Relaxed crystal structures

Ta3Pt4C (R-3m), relaxed in r2SCAN:
{"group": "R-3m", "cell": {"a": 2.954, "c": 47.941}, "sites": [["Ta", "3a", 0, 0, 0], ["Ta", "6c", 0, 0, 0.1394], ["Pt", "6c", 0, 0, 0.2883], ["Pt", "6c", 0, 0, 0.4275], ["C", "3b", 0, 0, 0.5]]}

Ta3Pt4C (P63/m), relaxed in r2SCAN:
{"group": "P6_3/m", "cell": {"a": 7.545, "c": 4.855}, "sites": [["Ta", "6h", 0.7357, 0.9381, 0.25], ["Pt", "6h", 0.4707, 0.0994, 0.25], ["Pt", "2c", "1/3", "2/3", 0.25], ["C", "2b", 0, 0, 0]]}

Ta3Pt4C (Cmcm), relaxed in r2SCAN:
{"group": "Cmcm", "cell": {"a": 107.707, "b": 4.747, "c": 4.678}, "sites": [["Ta", "4c", 0, 0.2575, 0.25], ["C", "4c", 0, 0.7484, 0.25], ["Ta", "8g", 0.0201, 0.7641, 0.25], ["C", "8g", 0.0205, 0.2483, 0.25], ["Ta", "8g", 0.0401, 0.2733, 0.25], ["C", "8g", 0.04, 0.7307, 0.25], ["Pt", "8g", 0.0585, 0.8051, 0.25], ["Ta", "8g", 0.0724, 0.2894, 0.25], ["Pt", "8g", 0.0843, 0.7969, 0.25], ["Pt", "8g", 0.0982, 0.2904, 0.25], ["Ta", "8g", 0.1114, 0.7743, 0.25], ["Pt", "8g", 0.124, 0.2833, 0.25], ["Pt", "8g", 0.138, 0.7826, 0.25], ["Ta", "8g", 0.1509, 0.2705, 0.25], ["Pt", "8g", 0.1637, 0.7818, 0.25], ["Pt", "8g", 0.1777, 0.282, 0.25], ["Ta", "8g", 0.1905, 0.7703, 0.25], ["Pt", "8g", 0.2033, 0.282, 0.25], ["Pt", "8g", 0.2174, 0.7821, 0.25], ["Ta", "8g", 0.2302, 0.2704, 0.25], ["Pt", "8g", 0.243, 0.7821, 0.25]]}

Ta3Pt4C (P-1), relaxed in r2SCAN:
{"group": "P-1", "cell": {"a": 5.542, "b": 5.571, "c": 35.635, "alpha": 91.31, "beta": 91.31, "gamma": 119.92}, "sites": [["C", "2i", 0.1667, 0.8338, -0.0001], ["Ta", "2i", 0.51, 0.161, 0.0369], ["Ta", "2i", 0.1625, 0.5118, 0.0352], ["Ta", "2i", 0.858, 0.8595, 0.0365], ["C", "2i", 0.524, -0.1423, 0.0719], ["C", "2i", -0.1474, 0.521, 0.0708], ["C", "2i", 0.1873, 0.1839, 0.0711], ["Ta", "2i", -0.1198, 0.213, 0.1048], ["Ta", "2i", 0.1931, 0.849, 0.1052], ["Ta", "2i", 0.5181, 0.5272, 0.102], ["Pt", "2i", 0.2504, 0.5787, 0.1643], ["Pt", "2i", 0.7654, 0.5801, 0.1678], ["Pt", "2i", 0.2516, 0.0981, 0.1699], ["Pt", "2i", 0.7276, 0.0698, 0.1718], ["Ta", "2i", -0.0697, -0.0649, 0.2326], ["Pt", "2i", 0.4115, -0.0834, 0.2366], ["Pt", "2i", -0.0785, 0.4254, 0.2373], ["Pt", "2i", 0.4345, 0.4391, 0.2371], ["Ta", "2i", 0.2647, 0.5852, 0.3015], ["Ta", "2i", 0.7487, 0.5519, 0.3003], ["Pt", "2i", 0.2418, 0.0638, 0.3032], ["Pt", "2i", 0.7641, 0.0634, 0.3025], ["Ta", "2i", -0.0383, -0.0392, 0.3705], ["Pt", "2i", 0.4562, -0.0515, 0.3694], ["Pt", "2i", -0.0424, 0.454, 0.3666], ["Pt", "2i", 0.4593, 0.4543, 0.3667], ["Ta", "2i", 0.3158, 0.6512, 0.4327], ["Pt", "2i", 0.82, 0.6585, 0.4345], ["Pt", "2i", 0.3187, 0.1563, 0.435], ["Pt", "2i", 0.819, 0.1564, 0.435], ["Ta", "1b", 0, 0, 0.5], ["Ta", "1f", 0.5, 0, 0.5], ["Pt", "1g", 0, 0.5, 0.5], ["Pt", "1h", 0.5, 0.5, 0.5]]}

Ta3Pt4C (Ama2), relaxed in r2SCAN:
{"group": "Ama2", "cell": {"a": 4.686, "b": 4.723, "c": 108.092}, "sites": [["Ta", "4b", 0.25, 0.2579, -0.0401], ["C", "4b", 0.25, 0.7428, -0.0391], ["Ta", "4b", 0.25, 0.7522, -0.02], ["C", "4b", 0.25, 0.2494, -0.0201], ["Ta", "4b", 0.25, 0.2503, 0.0005], ["C", "4b", 0.25, 0.7498, 0.0004], ["Ta", "4b", 0.25, 0.7506, 0.0209], ["C", "4b", 0.25, 0.2499, 0.0206], ["Ta", "4b", 0.25, 0.25, 0.0403], ["C", "4b", 0.25, 0.7476, 0.0408], ["Ta", "4b", 0.25, 0.7632, 0.0599], ["Pt", "4b", 0.25, 0.2697, 0.0715], ["Pt", "4b", 0.25, 0.7713, 0.0865], ["Ta", "4b", 0.25, 0.2663, 0.0992], ["Pt", "4b", 0.25, 0.7785, 0.1119], ["Pt", "4b", 0.25, 0.2791, 0.1259], ["Ta", "4b", 0.25, 0.7691, 0.1387], ["Pt", "4b", 0.25, 0.2803, 0.1515], ["Pt", "4b", 0.25, 0.7805, 0.1655], ["Ta", "4b", 0.25, 0.2697, 0.1783], ["Pt", "4b", 0.25, 0.7806, 0.191], ["Pt", "4b", 0.25, 0.2806, 0.2051], ["Ta", "4b", 0.25, 0.7697, 0.2179], ["Pt", "4b", 0.25, 0.2805, 0.2306], ["Pt", "4b", 0.25, 0.7805, 0.2447], ["Ta", "4b", 0.25, 0.2697, 0.2574], ["Pt", "4b", 0.25, 0.7807, 0.2702], ["Pt", "4b", 0.25, 0.2806, 0.2843], ["Ta", "4b", 0.25, 0.7698, 0.297], ["Pt", "4b", 0.25, 0.2807, 0.3098], ["Pt", "4b", 0.25, 0.7809, 0.3238], ["Ta", "4b", 0.25, 0.2701, 0.3366], ["Pt", "4b", 0.25, 0.7813, 0.3493], ["Pt", "4b", 0.25, 0.2822, 0.3634], ["Ta", "4b", 0.25, 0.7713, 0.3762], ["Pt", "4b", 0.25, 0.2836, 0.3889], ["Pt", "4b", 0.25, 0.7845, 0.4029], ["Ta", "4b", 0.25, 0.2716, 0.4159], ["Pt", "4b", 0.25, 0.7854, 0.4283], ["Pt", "4b", 0.25, 0.2922, 0.4425]]}

Ta3Pt4C (Pm), relaxed in r2SCAN:
{"group": "Pm", "cell": {"a": 4.73, "b": 4.667, "c": 54.157, "beta": 92.58}, "sites": [["Ta", "1a", 0.218, 0, -0.0802], ["Ta", "1b", 0.6904, 0.5, -0.0803], ["C", "1a", 0.6838, 0, -0.0792], ["C", "1b", 0.1988, 0.5, -0.0823], ["Ta", "1a", 0.7296, 0, -0.0407], ["Ta", "1b", 0.2193, 0.5, -0.0413], ["C", "1a", 0.2202, 0, -0.041], ["C", "1b", 0.7227, 0.5, -0.041], ["Ta", "1a", 0.2451, 0, -0.0004], ["Ta", "1b", 0.7443, 0.5, -0.0003], ["C", "1a", 0.743, 0, -0.0003], ["C", "1b", 0.2431, 0.5, -0.0004], ["Ta", "1a", 0.7652, 0, 0.0406], ["Ta", "1b", 0.264, 0.5, 0.0406], ["C", "1a", 0.2644, 0, 0.0401], ["C", "1b", 0.765, 0.5, 0.0401], ["Ta", "1a", 0.2847, 0, 0.0796], ["Ta", "1b", 0.7854, 0.5, 0.0795], ["C", "1a", 0.7834, 0, 0.0803], ["C", "1b", 0.2875, 0.5, 0.0802], ["Ta", "1a", 0.8168, 0, 0.1185], ["Ta", "1b", 0.2924, 0.5, 0.1185], ["Pt", "1a", 0.3358, 0, 0.1418], ["Pt", "1b", 0.7974, 0.5, 0.1418], ["Pt", "1a", 0.8541, 0, 0.1718], ["Pt", "1b", 0.3103, 0.5, 0.1718], ["Ta", "1a", 0.3621, 0, 0.1971], ["Ta", "1b", 0.8283, 0.5, 0.1971], ["Pt", "1a", 0.8885, 0, 0.2227], ["Pt", "1b", 0.3282, 0.5, 0.2227], ["Pt", "1a", 0.4038, 0, 0.2507], ["Pt", "1b", 0.8419, 0.5, 0.2507], ["Ta", "1a", 0.9062, 0, 0.2763], ["Ta", "1b", 0.3658, 0.5, 0.2763], ["Pt", "1a", 0.431, 0, 0.3018], ["Pt", "1b", 0.8672, 0.5, 0.3017], ["Pt", "1a", 0.9456, 0, 0.3299], ["Pt", "1b", 0.3816, 0.5, 0.3299], ["Ta", "1a", 0.4475, 0, 0.3554], ["Ta", "1b", 0.9062, 0.5, 0.3554], ["Pt", "1a", 0.9722, 0, 0.3809], ["Pt", "1b", 0.4077, 0.5, 0.3809], ["Pt", "1a", 0.4866, 0, 0.4091], ["Pt", "1b", 0.9222, 0.5, 0.4091], ["Ta", "1a", 0.9883, 0, 0.4346], ["Ta", "1b", 0.447, 0.5, 0.4346], ["Pt", "1a", 0.5132, 0, 0.4601], ["Pt", "1b", 0.9486, 0.5, 0.4601], ["Pt", "1a", 0.0277, 0, 0.4882], ["Pt", "1b", 0.4631, 0.5, 0.4882], ["Ta", "1a", 0.5293, 0, 0.5137], ["Ta", "1b", 0.9879, 0.5, 0.5137], ["Pt", "1a", 0.0542, 0, 0.5392], ["Pt", "1b", 0.4896, 0.5, 0.5392], ["Pt", "1a", 0.5687, 0, 0.5674], ["Pt", "1b", 0.004, 0.5, 0.5673], ["Ta", "1a", 0.0706, 0, 0.5929], ["Ta", "1b", 0.5285, 0.5, 0.5929], ["Pt", "1a", 0.5958, 0, 0.6184], ["Pt", "1b", 0.0301, 0.5, 0.6183], ["Pt", "1a", 0.1108, 0, 0.6465], ["Pt", "1b", 0.5439, 0.5, 0.6465], ["Ta", "1a", 0.6126, 0, 0.672], ["Ta", "1b", 0.0682, 0.5, 0.6721], ["Pt", "1a", 0.1392, 0, 0.6975], ["Pt", "1b", 0.5689, 0.5, 0.6974], ["Pt", "1a", 0.6551, 0, 0.7258], ["Pt", "1b", 0.0811, 0.5, 0.7252], ["Ta", "1a", 0.1591, 0, 0.7513], ["Ta", "1b", 0.6043, 0.5, 0.7514], ["Pt", "1a", 0.6954, 0, 0.7771], ["Pt", "1b", 0.0988, 0.5, 0.7755], ["Pt", "1a", 0.2243, 0, 0.8044], ["Pt", "1b", 0.5857, 0.5, 0.8037], ["Ta", "1a", 0.7467, 0, 0.8304], ["Pt", "1b", 0.0943, 0.5, 0.8291], ["Pt", "1a", 0.2558, 0, 0.8574], ["Pt", "1b", 0.6058, 0.5, 0.8571], ["Pt", "1a", 0.7742, 0, 0.8846], ["Ta", "1b", 0.1173, 0.5, 0.879]]}

Ta3Pt4C (P4mm), relaxed in r2SCAN:
{"group": "P4mm", "cell": {"a": 3.327, "c": 108.023}, "sites": [["Ta", "1a", 0, 0, 0], ["C", "1b", 0.5, 0.5, 0.0011], ["Ta", "1b", 0.5, 0.5, 0.0204], ["C", "1a", 0, 0, 0.0199], ["Ta", "1a", 0, 0, 0.0407], ["C", "1b", 0.5, 0.5, 0.0407], ["Ta", "1b", 0.5, 0.5, 0.0609], ["C", "1a", 0, 0, 0.0609], ["Ta", "1a", 0, 0, 0.0812], ["C", "1b", 0.5, 0.5, 0.0812], ["Ta", "1b", 0.5, 0.5, 0.1015], ["C", "1a", 0, 0, 0.1014], ["Ta", "1a", 0, 0, 0.1216], ["C", "1b", 0.5, 0.5, 0.1218], ["Ta", "1b", 0.5, 0.5, 0.142], ["C", "1a", 0, 0, 0.142], ["Ta", "1a", 0, 0, 0.1625], ["C", "1b", 0.5, 0.5, 0.1623], ["Ta", "1b", 0.5, 0.5, 0.182], ["C", "1a", 0, 0, 0.1823], ["Ta", "1a", 0, 0, 0.2015], ["Pt", "1b", 0.5, 0.5, 0.2131], ["Pt", "1a", 0, 0, 0.2282], ["Ta", "1b", 0.5, 0.5, 0.2409], ["Pt", "1a", 0, 0, 0.2536], ["Pt", "1b", 0.5, 0.5, 0.2678], ["Ta", "1a", 0, 0, 0.2806], ["Pt", "1b", 0.5, 0.5, 0.2933], ["Pt", "1a", 0, 0, 0.3075], ["Ta", "1b", 0.5, 0.5, 0.3203], ["Pt", "1a", 0, 0, 0.333], ["Pt", "1b", 0.5, 0.5, 0.3472], ["Ta", "1a", 0, 0, 0.36], ["Pt", "1b", 0.5, 0.5, 0.3727], ["Pt", "1a", 0, 0, 0.3869], ["Ta", "1b", 0.5, 0.5, 0.3997], ["Pt", "1a", 0, 0, 0.4124], ["Pt", "1b", 0.5, 0.5, 0.4266], ["Ta", "1a", 0, 0, 0.4394], ["Pt", "1b", 0.5, 0.5, 0.4521], ["Pt", "1a", 0, 0, 0.4663], ["Ta", "1b", 0.5, 0.5, 0.4791], ["Pt", "1a", 0, 0, 0.4918], ["Pt", "1b", 0.5, 0.5, 0.506], ["Ta", "1a", 0, 0, 0.5188], ["Pt", "1b", 0.5, 0.5, 0.5315], ["Pt", "1a", 0, 0, 0.5457], ["Ta", "1b", 0.5, 0.5, 0.5585], ["Pt", "1a", 0, 0, 0.5712], ["Pt", "1b", 0.5, 0.5, 0.5854], ["Ta", "1a", 0, 0, 0.5982], ["Pt", "1b", 0.5, 0.5, 0.6109], ["Pt", "1a", 0, 0, 0.6251], ["Ta", "1b", 0.5, 0.5, 0.6379], ["Pt", "1a", 0, 0, 0.6506], ["Pt", "1b", 0.5, 0.5, 0.6648], ["Ta", "1a", 0, 0, 0.6776], ["Pt", "1b", 0.5, 0.5, 0.6903], ["Pt", "1a", 0, 0, 0.7045], ["Ta", "1b", 0.5, 0.5, 0.7173], ["Pt", "1a", 0, 0, 0.7301], ["Pt", "1b", 0.5, 0.5, 0.7443], ["Ta", "1a", 0, 0, 0.757], ["Pt", "1b", 0.5, 0.5, 0.7698], ["Pt", "1a", 0, 0, 0.784], ["Ta", "1b", 0.5, 0.5, 0.7967], ["Pt", "1a", 0, 0, 0.8095], ["Pt", "1b", 0.5, 0.5, 0.8237], ["Ta", "1a", 0, 0, 0.8364], ["Pt", "1b", 0.5, 0.5, 0.8492], ["Pt", "1a", 0, 0, 0.8634], ["Ta", "1b", 0.5, 0.5, 0.8762], ["Pt", "1a", 0, 0, 0.8889], ["Pt", "1b", 0.5, 0.5, 0.9031], ["Ta", "1a", 0, 0, 0.9159], ["Pt", "1b", 0.5, 0.5, 0.9285], ["Pt", "1a", 0, 0, 0.9428], ["Ta", "1b", 0.5, 0.5, 0.9557], ["Pt", "1a", 0, 0, 0.9682], ["Pt", "1b", 0.5, 0.5, 0.9826]]}

Ta3Pt4C (R-3), relaxed in r2SCAN:
{"group": "R-3", "cell": {"a": 7.727, "c": 13.95}, "sites": [["Ta", "18f", 0.2576, 0.0527, 0.0837], ["Pt", "18f", 0.5325, 0.9135, 0.082], ["Pt", "6c", 0, 0, 0.2383], ["C", "3a", 0, 0, 0], ["C", "3b", 0, 0, 0.5]]}

TaPt2 (Cmcm), relaxed in r2SCAN:
{"group": "Cmcm", "cell": {"a": 5.566, "b": 9.773, "c": 13.991}, "sites": [["Ta", "4c", 0, 0.1483, 0.25], ["Ta", "4c", 0, 0.6608, 0.25], ["Ta", "8f", 0, 0.3335, 0.0816], ["Pt", "8f", 0, 0.1731, 0.581], ["Pt", "8g", 0.2417, 0.4021, 0.25], ["Pt", "16h", 0.25, 0.0799, 0.0852]]}

Ta3Pt4C (P4/nmm), relaxed in r2SCAN:
{"group": "P4/nmm", "origin": 2, "cell": {"a": 3.33, "c": 107.828}, "sites": [["Ta", "2c", 0.25, 0.25, 0.0102], ["C", "2c", 0.25, 0.25, -0.0101], ["Ta", "2c", 0.25, 0.25, -0.0305], ["C", "2c", 0.25, 0.25, 0.0305], ["Ta", "2c", 0.25, 0.25, 0.0505], ["C", "2c", 0.25, 0.25, -0.0508], ["Ta", "2c", 0.25, 0.25, -0.0708], ["C", "2c", 0.25, 0.25, 0.0713], ["Ta", "2c", 0.25, 0.25, 0.0908], ["C", "2c", 0.25, 0.25, -0.0909], ["Pt", "2c", 0.25, 0.25, -0.1095], ["Ta", "2c", 0.25, 0.25, 0.1233], ["Pt", "2c", 0.25, 0.25, -0.1351], ["Pt", "2c", 0.25, 0.25, 0.1492], ["Ta", "2c", 0.25, 0.25, -0.1624], ["Pt", "2c", 0.25, 0.25, 0.1749], ["Pt", "2c", 0.25, 0.25, -0.1891], ["Ta", "2c", 0.25, 0.25, 0.202], ["Pt", "2c", 0.25, 0.25, -0.2147], ["Pt", "2c", 0.25, 0.25, 0.2289], ["Ta", "2c", 0.25, 0.25, -0.2417], ["Pt", "2c", 0.25, 0.25, 0.2544], ["Pt", "2c", 0.25, 0.25, -0.2686], ["Ta", "2c", 0.25, 0.25, 0.2814], ["Pt", "2c", 0.25, 0.25, -0.2942], ["Pt", "2c", 0.25, 0.25, 0.3084], ["Ta", "2c", 0.25, 0.25, -0.3211], ["Pt", "2c", 0.25, 0.25, 0.3339], ["Pt", "2c", 0.25, 0.25, -0.3481], ["Ta", "2c", 0.25, 0.25, 0.3609], ["Pt", "2c", 0.25, 0.25, -0.3737], ["Pt", "2c", 0.25, 0.25, 0.3879], ["Ta", "2c", 0.25, 0.25, -0.4006], ["Pt", "2c", 0.25, 0.25, 0.4134], ["Pt", "2c", 0.25, 0.25, -0.4276], ["Ta", "2c", 0.25, 0.25, 0.4404], ["Pt", "2c", 0.25, 0.25, -0.4532], ["Pt", "2c", 0.25, 0.25, 0.4674], ["Ta", "2c", 0.25, 0.25, -0.4801], ["Pt", "2c", 0.25, 0.25, 0.4929]]}

Ta3Pt4C (P21/m), relaxed in r2SCAN:
{"group": "P2_1/m", "cell": {"a": 5.81, "b": 4.49, "c": 18.151, "beta": 94.61}, "sites": [["Ta", "2e", 0.1157, 0.25, 0.4623], ["Ta", "2e", 0.1588, 0.25, 0.6356], ["Ta", "2e", 0.2281, 0.25, 0.9116], ["Ta", "2e", 0.2948, 0.25, 0.1779], ["Ta", "2e", 0.6154, 0.25, 0.4623], ["Ta", "2e", 0.659, 0.25, 0.6356], ["Pt", "2e", 0.0113, 0.25, 0.045], ["Pt", "2e", 0.0753, 0.25, 0.311], ["Pt", "2e", 0.4452, 0.25, 0.7766], ["Pt", "2e", 0.5112, 0.25, 0.045], ["Pt", "2e", 0.5807, 0.25, 0.311], ["Pt", "2e", 0.7268, 0.25, 0.9078], ["Pt", "2e", 0.7942, 0.25, 0.1764], ["Pt", "2e", 0.9429, 0.25, 0.7767], ["C", "2e", 0.3872, 0.25, 0.5482], ["C", "2e", 0.8868, 0.25, 0.548]]}
